Relaxed point defects in Si5As3H (P-3m1)

Each is one defect in a periodic cell, named by the atoms that it adds and removes. Nearby atoms may have rearranged, and its site needn't be the most stable one. Unless it was free, the lattice is the bulk crystal's, which may come from another functional.

One H vacancy (As48H15Si80, charge -1), relaxed in r2SCAN+rVV10:
143
Lattice="-7.4435 -12.8925 0 -14.887 0 0 0 0 -15.9167" pbc="T T T"
Si -13.055 -9.659 -14.762
Si -9.266 -9.659 -14.762
Si -14.89 -6.476 -14.763
Si -7.426 -6.479 -14.759
Si -11.16 -6.443 -14.767
Si -12.998 -3.195 -14.761
Si -9.323 -3.196 -14.758
Si -5.557 -3.207 -14.754
Si -1.88 -3.211 -14.756
Si -3.72 -0.024 -14.756
Si -22.321 -12.888 -14.748
Si -14.897 -12.882 -14.742
Si -18.611 -12.777 -14.695
Si -20.368 -9.729 -14.696
Si -16.837 -9.72 -14.691
Si -18.605 -6.459 -14.746
Si -11.16 -10.737 -13.952
Si -14.878 -4.297 -13.952
Si -7.442 -4.299 -13.951
As -14.897 -10.733 -13.71
As -7.424 -10.741 -13.716
As -16.743 -7.532 -13.713
As -13.019 -7.518 -13.714
As -9.301 -7.518 -13.71
As -5.572 -7.541 -13.714
As -11.161 -4.297 -13.71
As -3.719 -4.302 -13.706
As -13.015 -1.06 -13.712
As -9.318 -1.059 -13.715
As -5.585 -1.069 -13.705
As -1.857 -1.073 -13.709
Si -18.601 -10.741 -13.537
H -11.161 -10.745 -12.461
H -14.887 -4.293 -12.46
H -7.435 -4.295 -12.459
H -14.883 -8.593 -11.44
H -7.455 -8.593 -11.44
H -11.17 -2.158 -11.44
H -3.726 -2.151 -11.433
As -20.478 -11.821 -10.222
As -16.744 -11.823 -10.223
As -13.029 -11.821 -10.189
As -9.306 -11.823 -10.193
As -18.613 -8.588 -10.224
As -11.169 -8.592 -10.195
As -16.753 -5.371 -10.189
As -13.025 -5.376 -10.196
As -9.311 -5.374 -10.191
As -5.582 -5.373 -10.193
As -14.893 -2.147 -10.192
As -7.446 -2.147 -10.192
Si -14.892 -8.597 -9.951
Si -7.447 -8.597 -9.951
Si -11.17 -2.15 -9.95
Si -3.727 -2.15 -9.943
Si -18.611 -12.86 -9.157
Si -20.443 -9.687 -9.158
Si -16.781 -9.688 -9.159
Si -14.893 -12.891 -9.132
Si -11.168 -12.868 -9.13
Si -13.007 -9.683 -9.136
Si -9.331 -9.685 -9.138
Si -18.61 -6.452 -9.133
Si -14.889 -6.421 -9.137
Si -11.168 -6.448 -9.13
Si -7.445 -6.422 -9.137
Si -16.729 -3.236 -9.13
Si -13.053 -3.238 -9.137
Si -9.285 -3.236 -9.137
Si -5.61 -3.238 -9.131
Si -14.885 0.001 -9.133
Si -16.727 -9.658 -6.822
Si -13.049 -9.657 -6.805
Si -9.278 -9.656 -6.804
Si -5.601 -9.66 -6.823
Si -14.887 -6.474 -6.804
Si -7.442 -6.474 -6.805
Si -11.164 -6.447 -6.803
Si -3.721 -6.447 -6.809
Si -13.001 -3.208 -6.804
Si -9.326 -3.21 -6.805
Si -5.557 -3.209 -6.798
Si -1.884 -3.211 -6.798
Si -11.166 -0.023 -6.822
Si -7.443 -0.001 -6.808
Si -3.722 -0.029 -6.798
Si 0.001 0 -6.809
Si -18.606 -10.744 -5.999
Si -11.163 -10.743 -5.99
Si -14.884 -4.298 -5.99
Si -7.442 -4.298 -5.99
As -14.891 -10.744 -5.75
As -5.579 -7.527 -5.753
As -9.307 -1.071 -5.753
As -7.437 -10.745 -5.749
As -16.75 -7.526 -5.748
As -13.024 -7.521 -5.744
As -9.304 -7.521 -5.74
As -11.164 -4.299 -5.741
As -3.72 -4.304 -5.739
As -13.023 -1.07 -5.747
As -5.586 -1.072 -5.736
As -1.856 -1.074 -5.741
H -18.607 -10.742 -4.509
H -11.163 -10.741 -4.5
H -14.883 -4.299 -4.5
H -7.443 -4.298 -4.501
H -14.913 -8.61 -3.457
H -7.422 -8.608 -3.458
H -11.165 -2.119 -3.456
H -3.725 -2.148 -3.473
As -20.464 -11.812 -2.205
As -16.76 -11.812 -2.205
As -13.033 -11.821 -2.225
As -9.3 -11.823 -2.23
As -18.61 -8.606 -2.206
As -11.166 -8.592 -2.235
As -16.756 -5.373 -2.226
As -13.024 -5.372 -2.237
As -9.305 -5.369 -2.229
As -5.576 -5.374 -2.228
As -14.891 -2.142 -2.23
As -7.446 -2.138 -2.225
Si -14.907 -8.605 -1.964
Si -7.427 -8.606 -1.965
Si -11.169 -2.127 -1.963
Si -3.725 -2.149 -1.982
Si -22.325 -12.889 -1.158
Si -14.896 -12.885 -1.153
Si -11.167 -12.865 -1.172
Si -13.007 -9.68 -1.175
Si -9.325 -9.682 -1.177
Si -18.609 -6.455 -1.157
Si -14.887 -6.421 -1.177
Si -11.165 -6.445 -1.178
Si -7.442 -6.423 -1.173
Si -16.726 -3.236 -1.172
Si -13.049 -3.234 -1.176
Si -9.286 -3.231 -1.172
Si -5.609 -3.236 -1.172
Si -18.613 -12.856 -1.109
Si -20.441 -9.687 -1.109
Si -16.779 -9.686 -1.107

Si in place of one As atom (As47H16Si81, charge -1), relaxed in r2SCAN+rVV10:
144
Lattice="-7.4435 -12.8925 0 -14.887 0 0 0 0 -15.9167" pbc="T T T"
Si -7.442 -12.879 -14.751
Si -14.876 -6.475 -14.752
Si -3.727 -6.448 -14.754
Si -1.876 -3.21 -14.753
Si -3.719 -0.014 -14.751
Si -16.724 -9.654 -14.74
Si -13.038 -9.651 -14.727
Si -9.285 -9.584 -14.687
Si -5.616 -9.647 -14.722
Si -11.096 -6.487 -14.696
Si -7.499 -6.501 -14.687
Si -12.989 -3.215 -14.749
Si -9.324 -3.223 -14.726
Si -5.562 -3.212 -14.749
Si -11.165 -0.025 -14.739
Si -7.442 0 -14.743
Si -18.612 -10.738 -13.938
Si -11.147 -10.74 -13.93
Si -14.878 -4.297 -13.945
Si -7.429 -4.31 -13.932
As -7.452 -10.752 -13.687
As -14.885 -10.747 -13.69
As -16.747 -7.508 -13.702
As -13.023 -7.511 -13.693
As -5.572 -7.504 -13.687
As -11.169 -4.307 -13.689
As -3.715 -4.297 -13.7
As -13.035 -1.077 -13.701
As -9.3 -1.075 -13.693
As -5.575 -1.074 -13.7
As -1.857 -1.073 -13.702
Si -9.301 -7.516 -13.593
H -14.886 -4.294 -12.454
H -11.196 -10.769 -12.438
H -18.597 -10.746 -12.446
H -7.429 -4.26 -12.44
H -14.892 -8.598 -11.422
H -7.431 -8.608 -11.431
H -11.167 -2.149 -11.423
H -3.727 -2.149 -11.422
As -20.474 -11.817 -10.174
As -16.749 -11.821 -10.18
As -13.034 -11.82 -10.176
As -9.305 -11.822 -10.186
As -18.613 -8.595 -10.177
As -11.17 -8.597 -10.201
As -16.754 -5.374 -10.18
As -13.029 -5.374 -10.19
As -9.309 -5.37 -10.198
As -5.582 -5.374 -10.187
As -14.89 -2.146 -10.183
As -7.448 -2.145 -10.179
Si -14.89 -8.599 -9.933
Si -7.442 -8.599 -9.942
Si -11.167 -2.15 -9.933
Si -3.727 -2.15 -9.933
Si -18.611 -12.868 -9.119
Si -11.168 -12.865 -9.122
Si -20.45 -9.682 -9.113
Si -16.774 -9.684 -9.12
Si -13.003 -9.682 -9.12
Si -9.331 -9.681 -9.135
Si -11.164 -6.45 -9.139
Si -14.889 -6.421 -9.125
Si -7.449 -6.421 -9.136
Si -3.726 -6.446 -9.119
Si -16.727 -3.237 -9.124
Si -13.052 -3.239 -9.126
Si -9.284 -3.24 -9.12
Si -5.61 -3.239 -9.123
Si -7.447 -0.001 -9.115
Si -0.003 0 -9.119
Si -7.444 -12.891 -6.793
Si -16.724 -9.655 -6.787
Si -13.051 -9.656 -6.79
Si -9.282 -9.654 -6.8
Si -5.605 -9.657 -6.784
Si -14.885 -6.472 -6.793
Si -7.445 -6.472 -6.802
Si -11.164 -6.447 -6.81
Si -3.722 -6.446 -6.793
Si -13.001 -3.21 -6.793
Si -9.328 -3.208 -6.791
Si -5.558 -3.211 -6.789
Si -1.882 -3.21 -6.793
Si -11.165 -0.026 -6.787
Si -7.445 0.001 -6.789
Si -3.721 -0.025 -6.79
Si -18.606 -10.743 -5.974
Si -11.163 -10.74 -5.98
Si -14.884 -4.297 -5.981
Si -7.443 -4.299 -5.98
As -14.886 -10.746 -5.726
As -7.447 -10.745 -5.73
As -16.748 -7.517 -5.729
As -13.019 -7.517 -5.736
As -9.308 -7.517 -5.738
As -5.584 -7.516 -5.734
As -11.164 -4.305 -5.735
As -3.719 -4.3 -5.73
As -13.029 -1.074 -5.729
As -9.302 -1.073 -5.728
As -5.584 -1.073 -5.73
As -1.858 -1.074 -5.733
H -18.6 -10.747 -4.485
H -11.163 -10.738 -4.49
H -14.883 -4.297 -4.491
H -7.446 -4.302 -4.49
H -14.886 -8.599 -3.456
H -11.161 -2.152 -3.455
H -3.722 -2.15 -3.463
H -7.461 -8.591 -3.428
As -20.473 -11.809 -2.205
As -16.749 -11.82 -2.216
As -13.035 -11.812 -2.209
As -9.304 -11.811 -2.229
As -18.618 -8.597 -2.21
As -11.159 -8.587 -2.185
As -16.753 -5.373 -2.221
As -13.021 -5.376 -2.234
As -9.307 -5.385 -2.18
As -5.587 -5.376 -2.229
As -14.887 -2.141 -2.221
As -7.453 -2.146 -2.211
Si -14.888 -8.596 -1.964
Si -11.165 -2.152 -1.963
Si -3.728 -2.146 -1.972
Si -7.464 -8.585 -1.935
Si -18.611 -12.866 -1.155
Si -11.162 -12.861 -1.168
Si -7.451 -12.886 -1.161
Si -16.774 -9.682 -1.157
Si -14.883 -6.413 -1.169
Si -3.729 -6.442 -1.164
Si -16.726 -3.234 -1.169
Si -13.053 -3.244 -1.166
Si -5.608 -3.242 -1.167
Si -7.446 0 -1.152
Si -20.46 -9.673 -1.139
Si -13.001 -9.676 -1.143
Si -9.332 -9.694 -1.105
Si -11.178 -6.439 -1.105
Si -7.434 -6.412 -1.104
Si -9.285 -3.243 -1.142
